Relaxed structures from a DFT study of Fe on Al's site at the threading screw (c-type) dislocation in AlN (P63mc)

They can include metastable forms and reference structures, such as a clean host or a free molecule. Learned potentials proposed many of the starting structures, and made any amorphous part.

The defect in the dipole's cell (Al335FeN336, charge -2, net moment 3 μB), relaxed in r2SCAN:
672
Lattice="17.0646 -18.8737 2.4891 20.2065 18.8737 -2.4891 0 0 9.9566" pbc="T T T"
N 26.643 11.684 -1.41
N 17.379 11.669 -1.318
N 15.848 14.324 -1.293
N 20.46 11.691 -1.195
N 23.553 11.693 -1.227
N 18.913 14.403 -1.082
Al 14.229 9.894 -1.019
N 22.008 14.402 -1.035
Al 26.669 9.876 -0.87
Al 15.801 7.225 -0.82
Al 25.118 7.184 -0.752
Al 17.352 9.884 -0.758
Al 15.794 12.544 -0.812
N 20.455 17.107 -0.775
Al 23.561 9.885 -0.686
Al 25.117 12.576 -0.666
Al 17.35 4.504 -0.557
Al 18.903 7.189 -0.645
Al 22.011 7.185 -0.623
Al 20.453 9.886 -0.647
Al 18.896 12.586 -0.609
Al 22.005 12.583 -0.563
Al 20.459 4.493 -0.472
Al 23.579 4.483 -0.537
Al 17.332 15.278 -0.491
Al 20.446 15.278 -0.371
Al 18.908 1.808 -0.237
N 34.4 1.824 -0.232
N 4.913 4.508 -0.099
Al 1.799 0.885 0.105
Al 4.894 0.883 0.102
N 31.264 1.885 0.075
N 7.978 4.615 0.103
Al 14.12 -0.921 0.202
Al 26.587 -0.946 0.204
Al 35.961 0.883 0.156
N 9.332 2.075 0.18
N 32.852 4.54 0.222
Al 7.938 0.929 0.26
Al 32.799 0.913 0.289
N 9.597 7.207 0.404
Al 15.772 -3.578 0.496
Al 25.089 -3.59 0.494
Al 6.451 3.598 0.489
N 11.156 9.892 0.541
N 11.068 -4.498 0.608
N 11.157 4.504 0.593
N 29.795 -4.512 0.659
Al 29.687 -1.464 0.686
Al 11.062 1.502 0.678
N 29.716 4.51 0.674
Al 12.668 -3.526 0.829
Al 7.978 6.353 0.811
N 12.708 7.204 0.763
Al 26.608 -6.332 0.878
Al 28.084 -3.745 0.887
Al 31.328 3.546 0.914
Al 9.446 3.773 0.889
N 28.185 7.195 0.876
N 14.258 9.9 0.883
N 12.871 1.963 1.043
N 26.632 9.879 1.029
N 7.978 -4.485 1.066
N 31.52 -1.945 1.113
N 26.61 4.492 1.095
N 14.28 4.554 1.099
N 15.816 7.211 1.08
N 25.08 7.19 1.145
N 17.362 9.899 1.141
N 15.806 12.602 1.082
Al 11.132 -6.285 1.186
N 9.561 -1.738 1.233
N 28.174 1.748 1.185
Al 11.117 6.308 1.17
N 23.541 9.896 1.214
N 25.091 12.596 1.236
Al 9.572 -8.993 1.324
Al 29.741 -6.282 1.268
N 17.345 4.474 1.343
Al 29.778 6.274 1.281
N 18.901 7.182 1.255
N 21.994 7.184 1.278
Al 12.672 9.005 1.319
N 20.451 9.895 1.253
N 18.905 12.608 1.29
N 21.998 12.602 1.337
N 4.902 -4.476 1.358
N 20.442 4.472 1.429
N 23.54 4.475 1.367
N 17.347 15.316 1.401
Al 9.564 -3.62 1.522
N 6.428 -1.775 1.54
N 25.066 1.771 1.534
Al 28.204 3.597 1.529
Al 28.22 8.975 1.468
Al 14.217 11.701 1.478
N 20.447 15.304 1.527
Al 8.016 -6.303 1.559
Al 31.331 -3.644 1.642
N 15.769 1.749 1.58
Al 12.704 3.684 1.562
Al 14.236 6.348 1.578
Al 26.662 6.286 1.628
Al 15.785 9.011 1.626
N 3.351 -1.77 1.684
N 34.41 -1.749 1.665
N 18.879 1.768 1.664
N 21.985 1.768 1.662
Al 25.105 8.977 1.719
Al 26.651 11.648 1.672
Al 17.335 6.298 1.814
Al 18.893 8.989 1.804
Al 22.001 8.986 1.837
Al 17.333 11.695 1.758
Al 15.747 14.407 1.753
Al 6.466 -3.611 1.927
Al 15.774 3.608 1.916
Al 25.116 3.596 1.937
Al 20.448 6.289 1.91
Al 23.557 6.286 1.853
Al 20.442 11.688 1.881
Al 23.552 11.681 1.85
N 17.301 -0.93 1.989
N 20.419 -0.926 1.97
N 23.516 -0.936 1.986
N 1.799 0.926 2.007
N 4.9 0.93 2.009
Al 18.871 14.391 1.996
Al 21.993 14.38 2.042
Al 3.353 -3.601 2.089
N 14.095 -0.974 2.122
N 26.549 -0.961 2.071
Al 29.376 0.794 2.129
N 7.944 0.942 2.126
N 35.955 0.933 2.053
Al 18.888 3.6 2.071
Al 22.003 3.595 2.076
Al 7.877 -0.885 2.236
Al 10.666 -0.714 2.212
Al 14.139 0.948 2.189
Al 26.562 0.873 2.187
N 32.771 0.964 2.21
N 18.869 -14.373 2.343
N 18.871 -3.611 2.255
N 21.983 -3.616 2.263
Al 32.742 -0.949 2.288
Al 17.321 0.911 2.334
Al 23.545 0.905 2.33
Al 20.426 17.074 2.296
N 15.752 -14.366 2.439
N 20.429 -6.296 2.436
N 15.753 -3.616 2.392
N 25.094 -3.632 2.399
Al 1.792 -0.909 2.394
Al 4.888 -0.911 2.35
N 29.532 -0.93 2.392
Al 35.943 -0.907 2.399
Al 20.439 0.908 2.357
N 10.971 1.002 2.44
N 6.471 3.622 2.396
N 17.317 -11.683 2.524
N 20.426 -11.678 2.491
N 18.874 -8.987 2.524
N 17.32 -6.296 2.494
N 23.543 -6.307 2.526
N 23.521 -11.646 2.609
N 15.769 -8.995 2.639
N 21.98 -8.979 2.553
N 14.207 -11.663 2.702
N 25.099 -8.997 2.732
N 14.21 -6.334 2.697
N 12.638 -3.678 2.735
N 28.182 -3.704 2.739
Al 15.744 -1.766 2.729
Al 18.873 -1.78 2.659
Al 21.981 -1.782 2.665
Al 3.346 1.782 2.688
N 9.551 3.698 2.749
N 8.023 6.327 2.712
N 26.646 -6.329 2.776
Al 25.064 -1.786 2.766
Al 6.43 1.787 2.785
Al 34.376 1.762 2.81
N 31.301 3.704 2.813
Al 17.313 -15.295 2.89
Al 20.417 -15.294 2.866
N 12.644 -8.985 2.893
Al 20.434 -4.476 2.906
Al 18.874 -12.596 3.042
N 11.079 -11.669 3.002
Al 17.332 -4.477 2.967
Al 23.538 -4.482 2.983
Al 28.116 -1.837 3.021
Al 4.903 4.487 2.977
Al 14.208 -15.294 3.058
Al 15.771 -12.595 3.146
Al 21.969 -12.585 3.086
Al 20.427 -9.885 3.111
Al 18.884 -7.182 3.072
Al 21.979 -7.174 3.094
N 11.084 -6.298 3.087
Al 9.49 1.853 3.055
N 11.158 6.279 3.071
Al 17.333 -9.897 3.151
Al 23.516 -9.866 3.224
N 9.533 -8.985 3.223
Al 15.793 -7.202 3.199
N 29.781 -6.272 3.167
Al 14.244 -4.536 3.181
Al 7.974 4.526 3.234
N 29.735 6.304 3.181
N 12.71 8.971 3.219
Al 14.231 -9.887 3.334
Al 25.075 -7.191 3.271
Al 26.619 -4.507 3.259
Al 12.726 -1.955 3.32
Al 32.889 4.536 3.276
Al 12.674 -12.579 3.39
N 9.423 -3.723 3.391
Al 31.355 1.969 3.405
N 28.063 3.729 3.409
N 28.191 8.992 3.368
N 14.266 11.669 3.376
Al 26.635 -9.87 3.473
Al 12.68 -7.201 3.484
N 7.956 -6.328 3.46
N 31.301 -3.489 3.547
N 12.671 3.527 3.46
N 14.25 6.273 3.473
N 26.606 6.33 3.53
Al 9.565 7.199 3.475
N 15.81 8.975 3.524
Al 11.121 -9.898 3.63
Al 28.19 -7.174 3.576
N 25.08 8.995 3.619
Al 11.125 9.896 3.622
N 26.635 11.671 3.573
N 15.851 14.354 3.636
Al 11.101 -4.513 3.674
Al 29.703 -4.459 3.749
Al 11.074 4.501 3.69
Al 29.741 4.489 3.741
N 17.348 6.268 3.714
N 18.908 8.972 3.704
N 21.997 8.984 3.738
N 17.375 11.671 3.653
Al 9.566 -7.211 3.844
N 6.427 -3.576 3.837
N 10.961 -1.371 3.807
N 29.622 1.416 3.76
N 15.787 3.564 3.807
N 25.067 3.575 3.846
N 20.445 6.272 3.81
N 23.533 6.278 3.755
N 20.457 11.691 3.782
N 23.548 11.699 3.751
Al 12.663 7.196 3.852
Al 28.216 7.192 3.946
N 18.911 14.4 3.897
N 22.009 14.405 3.943
N 3.337 -3.572 3.989
N 26.553 0.857 4.041
N 18.885 3.573 3.969
N 21.98 3.571 3.976
Al 14.226 9.889 3.962
N 7.9 -0.868 4.083
N 14.13 0.868 4.104
Al 26.662 9.871 4.112
Al 15.796 12.565 4.144
Al 7.965 -4.596 4.182
Al 9.284 -2.055 4.215
N 4.877 -0.877 4.249
N 32.768 -0.843 4.206
N 17.31 0.877 4.227
N 23.518 0.872 4.229
Al 27.969 2.03 4.21
Al 14.201 4.492 4.154
Al 26.617 4.572 4.22
Al 15.778 7.194 4.157
Al 25.094 7.209 4.229
Al 17.343 9.88 4.216
N 20.467 17.108 4.197
N 1.788 -0.878 4.293
N 35.944 -0.87 4.292
N 20.426 0.879 4.256
Al 12.473 1.773 4.266
Al 18.889 7.186 4.33
Al 20.447 9.887 4.33
Al 23.553 9.893 4.293
Al 25.116 12.579 4.312
Al 4.896 -4.504 4.436
Al 17.319 4.494 4.419
Al 23.548 4.493 4.446
Al 21.998 7.189 4.356
Al 18.894 12.584 4.367
Al 22.003 12.586 4.415
Al 31.109 -1.714 4.501
Al 20.44 4.493 4.506
Al 17.334 15.278 4.481
N 15.807 -1.822 4.625
N 18.893 -1.81 4.558
N 22.001 -1.813 4.565
N 3.375 1.81 4.589
Al 15.715 1.805 4.6
Al 20.45 15.279 4.602
Al 6.426 -1.81 4.677
N 25.125 -1.82 4.665
Al 34.331 -1.785 4.692
N 6.513 1.809 4.686
Al 18.871 1.806 4.734
Al 21.991 1.802 4.744
Al 25.094 1.791 4.657
N 34.431 1.83 4.708
N 17.314 -15.259 4.79
N 20.426 -15.261 4.768
N 20.443 -4.499 4.807
Al 3.337 -1.807 4.768
N 18.878 -12.577 4.943
N 17.334 -4.505 4.867
N 23.565 -4.505 4.886
N 28.261 -1.926 4.853
N 9.692 1.857 4.912
N 4.936 4.499 4.879
N 14.197 -15.254 4.955
N 15.763 -12.572 5.046
N 21.986 -12.57 4.988
N 20.437 -9.883 5.013
N 18.886 -7.193 4.973
N 21.997 -7.187 4.995
Al 20.451 -0.884 5.048
N 17.331 -9.894 5.051
N 23.544 -9.875 5.123
N 15.79 -7.223 5.098
N 14.269 -4.611 5.077
Al 17.354 -0.881 5.061
Al 23.566 -0.885 5.073
Al 1.808 0.886 5.083
Al 4.927 0.881 5.091
Al 35.973 0.888 5.127
N 8.055 4.516 5.124
Al 17.301 -17.092 5.197
N 14.213 -9.872 5.233
N 25.111 -7.206 5.168
N 26.688 -4.533 5.152
N 12.915 -2.072 5.153
Al 14.31 -0.926 5.229
Al 26.76 -0.941 5.164
Al 8.122 0.923 5.19
N 31.504 2.061 5.242
N 32.889 4.607 5.174
N 12.656 -12.529 5.283
Al 18.897 -3.577 5.335
Al 22.004 -3.577 5.341
Al 32.906 0.932 5.324
Al 18.868 -14.395 5.421
N 26.669 -9.89 5.372
N 12.651 -7.201 5.387
N 9.61 7.195 5.373
Al 15.763 -14.398 5.518
N 11.092 -9.883 5.53
N 28.237 -7.209 5.474
Al 20.441 -6.274 5.515
Al 15.797 -3.594 5.458
Al 25.116 -3.577 5.486
Al 6.474 3.581 5.484
N 11.158 9.884 5.521
Al 17.33 -11.697 5.601
Al 20.425 -11.686 5.569
Al 18.885 -8.984 5.601
Al 21.979 -8.972 5.634
Al 17.345 -6.284 5.569
Al 23.545 -6.274 5.608
N 11.09 -4.499 5.573
N 29.816 -4.519 5.644
N 11.177 4.501 5.584
N 29.715 4.522 5.642
Al 23.513 -11.667 5.696
Al 15.797 -9.001 5.719
N 9.538 -7.197 5.745
Al 11.186 -1.498 5.656
Al 29.807 1.226 5.73
N 12.705 7.19 5.749
Al 14.234 -11.674 5.777
Al 25.084 -8.981 5.811
Al 14.27 -6.347 5.79
Al 26.647 -6.285 5.85
Al 28.217 -3.516 5.84
Al 9.577 3.531 5.809
Al 8.018 6.298 5.783
N 28.182 7.214 5.847
Al 12.802 -3.769 5.864
N 14.262 9.881 5.86
Al 12.678 -8.996 5.971
N 9.376 -1.959 6.027
N 28.001 1.916 6.018
Al 31.393 3.728 5.957
N 14.268 4.487 6.036
N 26.642 9.903 6.011
N 15.851 12.538 6.046
Al 11.119 -11.686 6.086
N 7.966 -4.55 6.086
N 26.615 4.538 6.122
N 15.811 7.187 6.053
N 25.079 7.207 6.129
N 17.372 9.871 6.115
Al 11.13 -6.302 6.151
N 12.686 1.742 6.202
Al 11.114 6.288 6.16
Al 29.77 6.294 6.249
N 18.905 7.175 6.232
N 20.457 9.889 6.232
N 23.545 9.903 6.193
N 25.104 12.608 6.211
Al 9.573 -8.997 6.3
Al 29.737 -6.276 6.253
N 4.901 -4.469 6.336
N 31.447 -1.856 6.345
N 17.346 4.475 6.322
N 23.543 4.472 6.345
N 21.997 7.183 6.257
Al 12.675 8.993 6.298
N 18.921 12.592 6.269
N 22.009 12.602 6.315
N 20.447 4.47 6.407
Al 28.226 8.99 6.448
Al 14.236 11.68 6.446
N 17.389 15.293 6.392
Al 9.544 -3.679 6.546
N 15.818 1.776 6.504
Al 12.682 3.623 6.493
Al 14.231 6.304 6.532
N 20.475 15.301 6.502
Al 8.01 -6.343 6.561
Al 31.327 -3.66 6.6
N 34.452 -1.761 6.591
N 6.478 -1.746 6.573
N 25.105 1.742 6.555
N 18.897 1.77 6.636
N 22 1.765 6.645
Al 28.208 3.623 6.576
Al 26.662 6.32 6.627
Al 15.787 8.992 6.599
N 3.367 -1.766 6.668
Al 25.111 8.995 6.701
Al 17.36 11.656 6.737
Al 26.675 11.682 6.65
Al 17.338 6.296 6.792
Al 23.562 6.286 6.832
Al 18.902 8.978 6.783
Al 22.008 8.985 6.816
Al 23.565 11.687 6.828
Al 15.841 14.291 6.761
Al 6.472 -3.606 6.906
N 20.448 -0.926 6.949
Al 15.781 3.612 6.893
Al 25.125 3.588 6.913
Al 20.452 6.287 6.888
Al 20.457 11.681 6.86
N 17.347 -0.929 6.967
N 23.563 -0.938 6.968
N 1.821 0.927 6.984
N 4.942 0.932 6.986
N 35.986 0.937 7.031
Al 18.895 3.6 7.046
Al 18.91 14.374 6.973
Al 22.016 14.378 7.02
N 17.323 -17.059 7.097
Al 3.358 -3.598 7.071
N 26.745 -0.986 7.069
N 14.305 -0.938 7.094
Fe 30.255 -0.626 7.125
N 8.149 0.977 7.11
Al 22.01 3.593 7.057
N 18.888 -3.612 7.235
N 22.001 -3.617 7.241
Al 8.109 -0.945 7.178
Al 11.574 0.725 7.182
Al 14.367 0.888 7.203
Al 26.747 0.912 7.16
N 32.922 0.965 7.188
N 18.879 -14.375 7.322
Al 4.926 -0.909 7.331
Al 32.938 -0.88 7.284
Al 17.359 0.912 7.308
Al 20.457 0.908 7.336
Al 23.575 0.902 7.314
Al 20.477 17.067 7.28
N 15.762 -14.363 7.418
N 20.438 -6.299 7.415
N 15.777 -3.619 7.364
N 25.123 -3.628 7.38
N 11.281 -0.991 7.412
Al 1.808 -0.908 7.371
Al 35.973 -0.906 7.373
N 6.492 3.618 7.379
N 17.324 -11.682 7.502
N 20.436 -11.683 7.47
N 18.881 -8.99 7.502
N 21.99 -8.987 7.533
N 17.329 -6.3 7.47
N 23.553 -6.304 7.507
N 23.546 -11.676 7.593
N 15.776 -8.988 7.619
Al 18.902 -1.781 7.641
Al 22.011 -1.783 7.64
N 14.221 -11.642 7.677
N 25.107 -8.999 7.708
N 14.226 -6.321 7.69
N 26.669 -6.327 7.74
N 12.697 -3.692 7.723
N 28.263 -3.656 7.741
Al 25.146 -1.77 7.705
N 29.719 1.126 7.717
Al 3.371 1.782 7.662
Al 6.5 1.769 7.72
N 9.607 3.681 7.715
N 8.036 6.336 7.675
Al 20.43 -15.295 7.844
Al 15.818 -1.783 7.75
Al 34.435 1.789 7.826
N 31.329 3.707 7.822
Al 17.321 -15.294 7.869
N 12.647 -8.976 7.871
Al 17.346 -4.482 7.942
Al 20.447 -4.477 7.885
Al 14.212 -15.283 8.026
Al 18.88 -12.597 8.021
N 11.086 -11.655 7.988
Al 23.557 -4.475 7.963
Al 12.757 -1.847 8.026
Al 4.914 4.479 7.958
Al 15.777 -12.59 8.122
Al 21.98 -12.594 8.068
Al 17.338 -9.895 8.131
Al 20.434 -9.889 8.09
Al 18.891 -7.184 8.05
Al 21.989 -7.178 8.072
N 11.09 -6.273 8.053
N 11.161 6.3 8.062
N 29.737 6.296 8.15
Al 23.53 -9.882 8.2
N 9.537 -8.965 8.201
Al 15.803 -7.198 8.186
Al 25.09 -7.189 8.24
N 29.787 -6.3 8.155
Al 14.274 -4.52 8.208
Al 26.661 -4.499 8.193
Al 28.292 -1.858 8.218
Al 31.321 1.842 8.164
Al 8.001 4.539 8.163
N 12.712 8.983 8.197
Al 14.238 -9.874 8.314
Al 9.517 1.959 8.303
Al 32.905 4.52 8.289
N 28.194 8.986 8.348
N 14.269 11.671 8.347
Al 12.697 -12.54 8.376
Al 26.637 -9.882 8.45
N 9.576 -3.521 8.444
N 12.822 3.726 8.363
N 14.29 6.329 8.433
Al 12.683 -7.19 8.458
N 7.997 -6.269 8.457
N 31.458 -3.731 8.471
N 28.2 3.552 8.473
N 26.641 6.283 8.521
Al 9.567 7.202 8.458
N 15.821 8.994 8.5
Al 11.123 -9.883 8.611
Al 28.193 -7.183 8.559
Al 11.144 4.515 8.65
N 25.093 8.983 8.599
Al 11.124 9.894 8.599
Al 11.174 -4.495 8.671
Al 29.778 -4.491 8.724
Al 29.798 4.491 8.737
N 17.362 6.278 8.695
N 23.547 6.269 8.731
N 18.915 8.973 8.684
N 22.003 8.98 8.716
Al 9.584 -7.19 8.835
N 6.46 -3.561 8.797
N 11.282 1.377 8.782
N 15.818 3.578 8.803
N 25.096 3.558 8.805
N 20.455 6.271 8.789
Al 12.68 7.211 8.818
N 29.992 -1.255 8.861
N 18.907 3.573 8.946
Al 28.229 7.183 8.934
N 3.362 -3.572 8.969
N 22.001 3.57 8.956
Al 8.047 -4.489 9.14
N 8.118 -0.865 9.094
N 33.029 -0.849 9.14
N 26.726 0.841 9.072
N 14.342 0.871 9.05
Al 31.603 -2.003 9.242
N 4.938 -0.875 9.224
N 17.366 0.878 9.207
N 20.454 0.879 9.235
N 23.565 0.87 9.208
Al 28.46 1.706 9.15
Al 12.96 2.058 9.187
Al 26.689 4.477 9.167
Al 14.281 4.597 9.152
Al 9.777 -1.77 9.256
N 1.827 -0.878 9.27
N 36.019 -0.874 9.274
Al 4.929 -4.494 9.411
N 18.865 -1.809 9.541
N 21.975 -1.816 9.538
Al 6.535 -1.803 9.592
N 25.056 -1.84 9.597
N 3.354 1.812 9.562
N 6.439 1.825 9.616
Al 15.819 1.811 9.64
Al 25.184 1.785 9.586
N 20.438 -15.261 9.744
Al 3.382 -1.806 9.738
N 15.729 -1.806 9.652
Al 34.46 -1.804 9.723
Al 22.025 1.8 9.717
N 17.325 -15.257 9.769
N 17.308 -4.496 9.845
N 20.428 -4.498 9.785
N 14.214 -15.242 9.929
N 18.879 -12.574 9.921
N 23.541 -4.513 9.863
N 12.549 -1.854 9.884
N 15.767 -12.564 10.022
N 21.989 -12.576 9.968
N 17.324 -9.883 10.031
N 20.433 -9.883 9.991
N 18.875 -7.189 9.952
N 21.986 -7.191 9.972
Al 20.433 -0.885 10.026
Al 23.533 -0.889 10.039
N 23.537 -9.882 10.097
N 15.765 -7.193 10.083
N 25.089 -7.23 10.14
N 26.61 -4.619 10.086
N 14.189 -4.512 10.099
N 27.98 -2.084 10.065
Al 17.316 -0.879 10.051
Al 17.324 -17.09 10.177
N 14.209 -9.867 10.213
N 12.664 -12.537 10.274
Al 18.88 -3.576 10.312
Al 21.987 -3.578 10.319
Al 18.877 -14.394 10.399
N 26.666 -9.889 10.352
N 12.637 -7.191 10.356
Al 15.774 -14.388 10.494
Al 20.426 -11.687 10.547
N 11.091 -9.879 10.508
N 28.226 -7.209 10.462
Al 20.432 -6.274 10.492
Al 17.33 -11.69 10.58
Al 18.881 -8.981 10.58
Al 21.976 -8.974 10.609
Al 17.332 -6.276 10.551
Al 23.533 -6.281 10.581
Al 23.517 -11.671 10.665
Al 15.786 -8.984 10.698
N 9.541 -7.189 10.732
Al 14.237 -11.671 10.761
Al 25.073 -8.994 10.788
Al 14.229 -6.293 10.762
Al 12.675 -8.986 10.949
Al 11.122 -11.686 11.059
N 17.312 -17.059 12.078
